CuHg2GaSe4 (Cm)

CuHg2GaSe4 was built from CuHg2InSe4 (Cm; itself a constructed crystal) by replacing In by Ga.

Structure relaxed by r2SCAN in the program VASP. Also run on that structure: the hybrid HSE06 (VASP). Relaxed separately: PBEsol (GPAW) and the machine-learned potential PET-OMAD-S.

Computing times, on virtual CPUs of a shared Intel Xeon server
Method | k-points | One run
r2SCAN (VASP) | 6×4×6 | not given
r2SCAN (GPAW) | 6×4×6 | 7.2 min on 8 CPUs
PBEsol (GPAW) | 6×4×6 | 4.1 min on 4 CPUs
HSE06 (VASP) | 4×2×4 | not given
PET-OMAD-S | n/a | under 1 s on 1 CPU
One run is the wall time to compute the 8-atom cell from scratch, at fixed geometry with those k-points, plus any analysis of its bands, orbitals and charges, which differs between methods.

Spin-orbit coupling is left out of the properties listed below, though the crystal holds Hg.

The crystal is monoclinic, Cm (No. 8), with a = 15.466 Å, b = 4.131 Å, c = 7.140 Å, β = 116.5°. Its sites are Cu 2a (0.0039, 0, 0.011); Se 2a (0.0431, 0, 0.703), 2a (0.3187, 0, 0.297), 2a (0.5555, 0, 0.209), 2a (0.8301, 0, 0.833); Ga 2a (0.4925, 0, 0.467); Hg 2a (0.2326, 0, 0.859), 2a (0.7463, 0, 0.427). Ga has 4 Se at 2.41 to 2.56 Å; Cu has 4 Se at 2.41 to 2.53 Å; Hg has 4 Se at 2.59 to 2.80 Å.

Band gap (eV): r2SCAN gives 0.00, HSE06 gives 0.25, PBEsol gives 0.00
Formation energy (eV/atom): r2SCAN gives −0.355, PBEsol gives −0.296, PET-OMAD-S gives −0.285
Volume per atom (Å³): r2SCAN gives 25.52, PBEsol gives 25.11, PET-OMAD-S gives 24.87
Bulk modulus (GPa): PET-OMAD-S gives 52

It has no band gap in r2SCAN.

At 0 K, PET-OMAD-S finds no imaginary vibration in a supercell of 16 atoms.